Relaxed structures from a DFT study of benzaldehyde adsorbed on amorphous SiO2 with 4.1 Si-CH3 per nm²

They can include metastable forms and reference structures, such as a clean host or a free molecule. Learned potentials proposed many of the starting structures, and made any amorphous part.

A slab (C13H30O55Si29), relaxed in r2SCAN+rVV10 with the first 34 atoms held:
127
Lattice="12.0481 0 0 -0.1842 12.0409 0 0 0 32" pbc="T T F"
H 6.495 8.504 5
H 1.397 2.37 5.221
H 5.891 4.253 5.189
H 11.44 11.547 5.236
O 0.269 11.591 5.618
O 0.771 2.226 5.933
O 8.161 3.645 6.092
H 10.633 4.226 6.212
Si 6.606 3.958 6.436
Si 6.571 8.685 6.449
Si 0.771 0.764 6.654
O 7.192 10.182 6.744
H 2.94 4.14 6.884
Si 9.444 3.98 7.027
O 5.941 2.668 7.147
O 7.549 7.546 7.092
O 5.076 8.57 7.086
O 2.237 0.405 7.21
O 6.488 5.182 7.481
O 9.145 0.083 7.704
O 11.695 0.874 7.784
O 9.067 5.368 7.81
O 3.884 10.753 7.875
O 9.703 2.679 7.951
Si 7.654 6.183 7.968
Si 7.948 10.878 8
Si 3.326 0.06 8.346
Si 10.2 1.178 8.301
Si 4.285 9.267 8.312
O 8.806 9.659 8.647
O 2.967 8.441 8.835
O 6.863 11.426 9.101
O 5.329 9.28 9.562
O 2.308 11.819 9.685
Si 2.996 4.307 8.334
O 2.991 5.901 8.486
O 4.469 1.165 8.659
Si 5.356 2.518 8.668
O 4.364 3.743 8.988
O 1.773 3.632 9.159
O 7.328 6.451 9.528
Si 2.84 7.034 9.598
O 6.503 2.619 9.828
O 10.332 1.085 9.9
Si 9.22 9.481 10.205
O 1.407 6.827 10.332
O 10.697 10.046 10.44
O 11.698 3.28 10.563
O 4.135 7.032 10.594
Si 1.266 3.348 10.674
O 9.038 7.969 10.716
Si 7.106 11.454 10.711
O 9.014 3.142 10.815
Si 10.438 2.336 10.927
Si 4.978 8.401 10.916
Si 7.574 2.403 11.032
Si 7.7 7.082 10.967
Si 2.018 0.327 11.124
O 7.929 0.836 11.064
O 8.197 10.348 11.094
O 1.962 1.961 11.196
O 0.335 11.861 11.349
O 6.417 7.954 11.513
O 1.638 4.608 11.662
Si 11.458 10.61 11.746
O 5.885 11.226 11.746
Si 1.152 6.168 11.801
O 3.974 9.259 11.85
O 8.044 5.987 12.081
O 0.346 9.366 12.178
O 2.799 11.685 12.242
O 10.747 1.777 12.397
O 7.066 2.715 12.547
O 11.712 6.214 12.451
H 4.269 2.357 12.716
O 1.945 7.214 12.786
H 4.413 4.829 12.905
Si 3.383 10.322 12.926
O 10.421 11.198 12.864
H 10.423 4.33 13.167
H 8.939 3.465 13.275
Si 1.164 8.565 13.326
Si 6.007 11.181 13.408
Si 10.347 0.661 13.503
C 3.926 2.855 13.613
Si 8.58 5.849 13.629
C 4.013 4.235 13.722
C 9.501 4.254 13.743
H 7.109 9.049 13.677
H 8.315 10.324 13.726
O 6.251 0.656 13.941
O 8.79 0.977 13.861
Si 7.375 1.807 13.911
O 2.266 9.604 13.854
O 4.561 10.685 13.942
Si 11.312 6.677 14.009
O 9.72 6.991 13.974
C 7.309 10.057 14.04
H 4.181 6.835 14.147
O 0.049 8.071 14.376
H 3.38 1.029 14.59
H 6.366 5.368 14.572
H 6.732 7.094 14.634
H 0.409 0.717 14.731
C 3.416 2.108 14.669
H 9.758 3.963 14.759
C 7.153 6.095 14.77
H 0.054 4.468 14.861
C 3.571 4.872 14.883
C 11.403 0.838 14.995
C 3.636 6.34 14.979
H 7.266 10.044 15.131
C 11.907 5.459 15.269
H 11.282 1.822 15.454
C 7.155 2.74 15.478
H 6.143 3.148 15.516
H 11.159 0.079 15.741
H 7.86 3.542 15.667
H 0.789 5.848 15.689
C 2.984 2.739 15.835
H 7.449 6.002 15.817
C 3.057 4.117 15.943
O 3.135 6.989 15.87
H 11.197 5.355 16.093
H 7.24 2.011 16.288
H 2.598 2.147 16.657
H 2.73 4.635 16.837

A slab (C13H30O55Si29), relaxed in r2SCAN+rVV10 with the first 34 atoms held:
127
Lattice="12.0481 0 0 -0.1842 12.0409 0 0 0 32" pbc="T T F"
H 6.495 8.504 5
H 1.397 2.37 5.221
H 5.891 4.253 5.189
H 11.44 11.547 5.236
O 0.269 11.591 5.618
O 0.771 2.226 5.933
O 8.161 3.645 6.092
H 10.633 4.226 6.212
Si 6.606 3.958 6.436
Si 6.571 8.685 6.449
Si 0.771 0.764 6.654
O 7.192 10.182 6.744
H 2.94 4.14 6.884
Si 9.444 3.98 7.027
O 5.941 2.668 7.147
O 7.549 7.546 7.092
O 5.076 8.57 7.086
O 2.237 0.405 7.21
O 6.488 5.182 7.481
O 9.145 0.083 7.704
O 11.695 0.874 7.784
O 9.067 5.368 7.81
O 3.884 10.753 7.875
O 9.703 2.679 7.951
Si 7.654 6.183 7.968
Si 7.948 10.878 8
Si 3.326 0.06 8.346
Si 10.2 1.178 8.301
Si 4.285 9.267 8.312
O 8.806 9.659 8.647
O 2.967 8.441 8.835
O 6.863 11.426 9.101
O 5.329 9.28 9.562
O 2.308 11.819 9.685
Si 2.997 4.303 8.332
O 2.994 5.896 8.467
O 4.468 1.166 8.66
Si 5.357 2.517 8.667
O 4.364 3.743 8.992
O 1.775 3.625 9.16
O 7.35 6.436 9.538
Si 2.853 7.029 9.58
O 6.504 2.621 9.826
O 10.334 1.087 9.901
Si 9.228 9.477 10.202
O 1.418 6.812 10.309
O 10.706 10.046 10.432
O 11.705 3.276 10.578
O 4.156 7.026 10.558
Si 1.275 3.341 10.676
O 9.06 7.963 10.716
Si 7.109 11.446 10.711
O 9.012 3.14 10.821
Si 10.438 2.335 10.931
Si 4.983 8.394 10.922
Si 7.571 2.399 11.031
Si 7.709 7.094 10.973
Si 2.022 0.321 11.127
O 7.926 0.834 11.065
O 8.213 10.353 11.092
O 1.974 1.958 11.207
O 0.336 11.86 11.352
O 6.45 8.005 11.476
O 1.663 4.601 11.661
Si 11.458 10.609 11.743
O 5.89 11.215 11.745
Si 1.164 6.163 11.779
O 3.953 9.268 11.815
H 4.738 5.119 12.125
O 8.011 6.025 12.131
O 0.336 9.363 12.188
O 2.792 11.678 12.252
O 10.74 1.774 12.402
O 11.72 6.203 12.417
O 7.054 2.711 12.546
H 4.121 2.916 12.683
O 1.947 7.209 12.763
Si 3.385 10.305 12.918
O 10.419 11.193 12.861
H 10.396 4.319 13.129
C 4.531 5.515 13.141
H 8.897 3.485 13.27
Si 1.174 8.552 13.312
O 4.712 6.685 13.401
Si 6.003 11.171 13.405
Si 10.333 0.652 13.499
C 3.866 3.198 13.699
C 9.489 4.256 13.73
Si 8.591 5.869 13.66
H 7.057 9.034 13.729
H 8.305 10.276 13.693
O 6.23 0.651 13.934
O 8.775 0.961 13.851
Si 7.362 1.795 13.904
O 2.271 9.588 13.855
O 4.56 10.668 13.937
Si 11.343 6.649 13.982
O 9.762 6.99 13.972
C 7.303 10.049 14.046
C 4.028 4.523 14.103
H 3.288 1.217 14.284
O 0.088 8.032 14.383
C 3.392 2.249 14.595
H 0.387 0.718 14.74
H 9.764 3.952 14.737
H -0.004 4.387 14.782
H 6.811 7.095 14.83
H 6.515 5.368 14.929
C 7.295 6.125 14.946
C 11.379 0.83 15.001
H 7.291 10.077 15.138
C 11.963 5.392 15.195
C 3.714 4.9 15.413
H 11.248 1.81 15.463
C 7.16 2.713 15.482
H 6.148 3.12 15.542
H 0.911 5.701 15.514
H 11.135 0.065 15.741
H 7.868 3.512 15.672
H 3.849 5.937 15.699
C 3.079 2.629 15.895
H 7.775 6.098 15.928
H 11.334 5.346 16.087
H 7.256 1.971 16.28
C 3.242 3.953 16.305
H 2.713 1.889 16.597
H 2.995 4.238 17.321

A slab (C13H30O55Si29), relaxed in r2SCAN+rVV10 with the first 34 atoms held:
127
Lattice="12.0481 0 0 -0.1842 12.0409 0 0 0 32" pbc="T T F"
H 6.495 8.504 5
H 1.397 2.37 5.221
H 5.891 4.253 5.189
H 11.44 11.547 5.236
O 0.269 11.591 5.618
O 0.771 2.226 5.933
O 8.161 3.645 6.092
H 10.633 4.226 6.212
Si 6.606 3.958 6.436
Si 6.571 8.685 6.449
Si 0.771 0.764 6.654
O 7.192 10.182 6.744
H 2.94 4.14 6.884
Si 9.444 3.98 7.027
O 5.941 2.668 7.147
O 7.549 7.546 7.092
O 5.076 8.57 7.086
O 2.237 0.405 7.21
O 6.488 5.182 7.481
O 9.145 0.083 7.704
O 11.695 0.874 7.784
O 9.067 5.368 7.81
O 3.884 10.753 7.875
O 9.703 2.679 7.951
Si 7.654 6.183 7.968
Si 7.948 10.878 8
Si 3.326 0.06 8.346
Si 10.2 1.178 8.301
Si 4.285 9.267 8.312
O 8.806 9.659 8.647
O 2.967 8.441 8.835
O 6.863 11.426 9.101
O 5.329 9.28 9.562
O 2.308 11.819 9.685
Si 2.999 4.303 8.334
O 2.994 5.897 8.476
O 4.469 1.164 8.658
Si 5.356 2.516 8.663
O 4.368 3.743 8.986
O 1.781 3.623 9.166
O 7.337 6.444 9.536
Si 2.852 7.029 9.59
O 6.524 2.617 9.796
O 10.348 1.096 9.901
Si 9.217 9.48 10.207
O 1.424 6.81 10.333
O 10.695 10.04 10.457
O 11.716 3.285 10.593
O 4.147 7.03 10.581
Si 1.289 3.339 10.686
O 9.038 7.968 10.72
Si 7.107 11.461 10.709
O 9.022 3.15 10.816
Si 10.447 2.344 10.933
Si 4.979 8.399 10.915
O 7.947 0.84 11.046
Si 7.579 2.405 11.008
Si 7.695 7.089 10.973
Si 2.023 0.315 11.132
O 8.191 10.348 11.094
O 1.968 1.948 11.213
O 0.342 11.838 11.367
O 6.421 7.969 11.511
O 1.693 4.591 11.674
O 5.878 11.255 11.738
Si 1.203 6.15 11.806
O 3.974 9.258 11.846
Si 11.448 10.604 11.769
O 8.035 6.015 12.117
O 0.304 9.347 12.238
O 2.798 11.669 12.247
O 10.733 1.783 12.409
O 7.036 2.717 12.505
O 11.765 6.176 12.462
O 1.984 7.213 12.78
Si 3.388 10.314 12.93
O 10.403 11.207 12.873
H 8.835 3.521 13.276
H 10.38 4.271 13.259
Si 1.183 8.541 13.335
Si 5.987 11.22 13.397
Si 10.3 0.669 13.504
Si 8.619 5.898 13.635
H 7.05 9.095 13.742
H 8.303 10.332 13.67
O 8.736 0.98 13.831
C 9.428 4.26 13.787
O 6.193 0.694 13.938
Si 7.331 1.833 13.88
O 9.791 7.002 13.947
O 2.277 9.588 13.865
O 4.568 10.67 13.944
Si 11.368 6.624 14.018
C 7.303 10.116 14.034
O 0.129 7.995 14.429
O 7.411 6.174 14.694
H 0.32 0.725 14.814
H 9.599 3.962 14.82
H 0 4.362 14.794
C 11.305 0.846 15.033
H 7.295 10.176 15.126
H 6.989 3.909 15.181
C 11.915 5.346 15.243
C 7.139 2.853 15.399
H 7.908 8.041 15.409
H 11.159 1.827 15.488
H 5.467 7.721 15.477
H 0.825 5.665 15.656
H 11.029 0.086 15.767
C 7.5 7.106 15.793
H 6.265 2.485 15.94
H 8.006 2.759 16.055
H 11.215 5.254 16.076
C 6.088 7.34 16.289
H 5.651 6.408 16.652
H 9.727 8.334 16.68
C 8.443 6.628 16.872
H 6.088 8.064 17.105
C 9.544 7.409 17.217
H 7.373 4.816 17.299
C 8.229 5.429 17.552
C 10.415 7.007 18.223
C 9.106 5.016 18.547
H 11.269 7.624 18.476
C 10.2 5.806 18.888
H 8.931 4.081 19.066
H 10.88 5.488 19.669

A slab (C13H30O55Si29), relaxed in r2SCAN+rVV10 with the first 34 atoms held:
127
Lattice="12.0481 0 0 -0.1842 12.0409 0 0 0 32" pbc="T T F"
H 6.495 8.504 5
H 1.397 2.37 5.221
H 5.891 4.253 5.189
H 11.44 11.547 5.236
O 0.269 11.591 5.618
O 0.771 2.226 5.933
O 8.161 3.645 6.092
H 10.633 4.226 6.212
Si 6.606 3.958 6.436
Si 6.571 8.685 6.449
Si 0.771 0.764 6.654
O 7.192 10.182 6.744
H 2.94 4.14 6.884
Si 9.444 3.98 7.027
O 5.941 2.668 7.147
O 7.549 7.546 7.092
O 5.076 8.57 7.086
O 2.237 0.405 7.21
O 6.488 5.182 7.481
O 9.145 0.083 7.704
O 11.695 0.874 7.784
O 9.067 5.368 7.81
O 3.884 10.753 7.875
O 9.703 2.679 7.951
Si 7.654 6.183 7.968
Si 7.948 10.878 8
Si 3.326 0.06 8.346
Si 10.2 1.178 8.301
Si 4.285 9.267 8.312
O 8.806 9.659 8.647
O 2.967 8.441 8.835
O 6.863 11.426 9.101
O 5.329 9.28 9.562
O 2.308 11.819 9.685
Si 2.998 4.306 8.336
O 2.995 5.901 8.484
O 4.47 1.164 8.659
Si 5.358 2.517 8.668
O 4.366 3.743 8.985
O 1.778 3.637 9.174
O 7.335 6.453 9.529
Si 2.85 7.032 9.598
O 6.513 2.624 9.818
O 10.336 1.088 9.9
Si 9.23 9.485 10.2
O 1.423 6.818 10.345
O 10.71 10.047 10.425
O 11.71 3.273 10.588
O 4.148 7.033 10.588
Si 1.281 3.344 10.69
O 9.053 7.972 10.713
Si 7.108 11.448 10.714
O 9.018 3.138 10.829
Si 10.443 2.331 10.938
Si 4.981 8.404 10.916
Si 7.572 2.399 11.03
Si 7.709 7.096 10.96
Si 2.028 0.327 11.128
O 7.927 0.834 11.053
O 8.212 10.352 11.092
O 1.98 1.96 11.212
O 0.34 11.865 11.348
O 6.43 7.972 11.501
O 1.658 4.598 11.687
Si 11.467 10.611 11.735
Si 1.168 6.158 11.812
O 5.897 11.207 11.757
O 3.971 9.249 11.855
O 8.044 6.003 12.083
O 0.356 9.364 12.162
O 2.796 11.672 12.245
O 10.743 1.762 12.407
O 11.719 6.205 12.447
O 7.056 2.704 12.542
H 5.621 5.063 12.742
O 1.951 7.205 12.806
Si 3.383 10.318 12.93
O 10.427 11.181 12.857
H 8.934 3.435 13.289
H 10.439 4.269 13.266
Si 1.158 8.56 13.315
Si 6.003 11.177 13.422
Si 10.322 0.637 13.498
H 4.168 5.707 13.525
Si 8.587 5.814 13.611
C 5.173 5.319 13.702
H 8.311 10.298 13.707
O 8.757 0.936 13.819
C 9.48 4.22 13.78
H 6.029 7.274 13.807
H 7.084 9.045 13.834
O 6.216 0.659 13.942
Si 7.357 1.794 13.904
O 2.261 9.593 13.859
O 4.563 10.657 13.948
Si 11.316 6.662 14.004
O 9.717 6.947 13.983
C 7.316 10.08 14.087
H 5.092 4.414 14.307
C 6 6.373 14.428
O 0.039 8.069 14.366
O 7.343 5.922 14.641
H 0.348 0.706 14.796
H 9.656 3.951 14.82
H 3.943 8.025 14.816
H -0.055 4.424 14.892
C 11.333 0.81 15.022
H 7.324 10.161 15.176
C 11.953 5.451 15.251
H 7.334 3.817 15.371
H 11.178 1.783 15.491
C 7.207 2.744 15.472
H 0.918 5.756 15.525
H 11.071 0.038 15.749
C 5.376 6.735 15.751
C 4.28 7.595 15.751
H 6.213 2.558 15.883
H 7.936 2.368 16.195
H 11.351 5.471 16.162
C 3.626 7.914 16.932
H 2.784 8.597 16.911
H 6.683 5.549 16.967
C 5.819 6.202 16.957
C 5.163 6.518 18.142
C 4.067 7.373 18.135
H 5.515 6.098 19.078
H 3.567 7.624 19.062

A slab (C13H30O55Si29), relaxed in r2SCAN+rVV10 with the first 34 atoms held:
127
Lattice="12.0481 0 0 -0.1842 12.0409 0 0 0 32" pbc="T T F"
H 6.495 8.504 5
H 1.397 2.37 5.221
H 5.891 4.253 5.189
H 11.44 11.547 5.236
O 0.269 11.591 5.618
O 0.771 2.226 5.933
O 8.161 3.645 6.092
H 10.633 4.226 6.212
Si 6.606 3.958 6.436
Si 6.571 8.685 6.449
Si 0.771 0.764 6.654
O 7.192 10.182 6.744
H 2.94 4.14 6.884
Si 9.444 3.98 7.027
O 5.941 2.668 7.147
O 7.549 7.546 7.092
O 5.076 8.57 7.086
O 2.237 0.405 7.21
O 6.488 5.182 7.481
O 9.145 0.083 7.704
O 11.695 0.874 7.784
O 9.067 5.368 7.81
O 3.884 10.753 7.875
O 9.703 2.679 7.951
Si 7.654 6.183 7.968
Si 7.948 10.878 8
Si 3.326 0.06 8.346
Si 10.2 1.178 8.301
Si 4.285 9.267 8.312
O 8.806 9.659 8.647
O 2.967 8.441 8.835
O 6.863 11.426 9.101
O 5.329 9.28 9.562
O 2.308 11.819 9.685
Si 2.998 4.306 8.336
O 2.994 5.901 8.484
O 4.47 1.164 8.659
Si 5.359 2.517 8.668
O 4.367 3.743 8.986
O 1.778 3.636 9.173
O 7.336 6.453 9.53
Si 2.852 7.032 9.598
O 6.514 2.625 9.818
O 10.338 1.088 9.9
Si 9.231 9.485 10.2
O 1.426 6.818 10.346
O 10.71 10.05 10.421
O 11.712 3.274 10.591
O 4.15 7.032 10.587
Si 1.283 3.344 10.691
O 9.055 7.971 10.713
Si 7.108 11.448 10.714
O 9.02 3.138 10.829
Si 10.444 2.33 10.938
Si 4.981 8.405 10.916
Si 7.574 2.399 11.03
Si 7.71 7.097 10.96
Si 2.031 0.326 11.129
O 7.928 0.834 11.053
O 8.212 10.351 11.092
O 1.981 1.96 11.213
O 0.345 11.861 11.353
O 6.432 7.976 11.499
O 1.664 4.598 11.687
Si 11.467 10.608 11.733
Si 1.174 6.157 11.814
O 5.898 11.205 11.758
O 3.97 9.247 11.856
O 8.04 6.005 12.086
O 0.349 9.355 12.159
O 2.804 11.675 12.242
O 10.745 1.76 12.406
O 7.058 2.706 12.542
O 11.726 6.201 12.45
O 1.955 7.207 12.807
H 5.58 4.958 12.87
Si 3.385 10.319 12.931
O 10.426 11.178 12.855
H 8.937 3.434 13.286
H 10.446 4.264 13.262
Si 1.158 8.561 13.313
Si 6.005 11.177 13.424
Si 10.323 0.635 13.497
H 4.155 5.69 13.625
Si 8.596 5.813 13.609
H 6.057 7.231 13.736
H 8.31 10.291 13.71
O 8.758 0.935 13.818
C 9.487 4.218 13.776
C 5.156 5.299 13.815
H 7.078 9.043 13.841
O 6.217 0.66 13.941
Si 7.36 1.794 13.905
O 2.255 9.601 13.855
O 4.564 10.658 13.949
Si 11.321 6.66 14.006
O 9.724 6.947 13.981
C 7.315 10.079 14.09
C 6.023 6.388 14.434
O 0.045 8.066 14.37
H 5.072 4.448 14.493
O 7.357 5.916 14.646
H 3.843 7.887 14.735
H 0.349 0.693 14.794
H 9.66 3.949 14.817
H -0.063 4.42 14.902
C 11.335 0.805 15.02
H 7.321 10.162 15.18
C 11.954 5.449 15.255
H 7.338 3.814 15.385
H 11.187 1.78 15.487
C 7.218 2.739 15.477
H 0.922 5.747 15.524
H 11.068 0.036 15.749
C 5.452 6.886 15.737
C 4.287 7.649 15.694
H 6.229 2.544 15.897
H 7.955 2.363 16.191
H 11.356 5.48 16.169
H 2.804 8.726 16.802
C 3.7 8.119 16.86
H 6.941 6.018 17.007
C 6.027 6.597 16.969
C 5.438 7.062 18.141
C 4.276 7.822 18.091
H 3.826 8.19 19.006
H 5.894 6.833 19.097
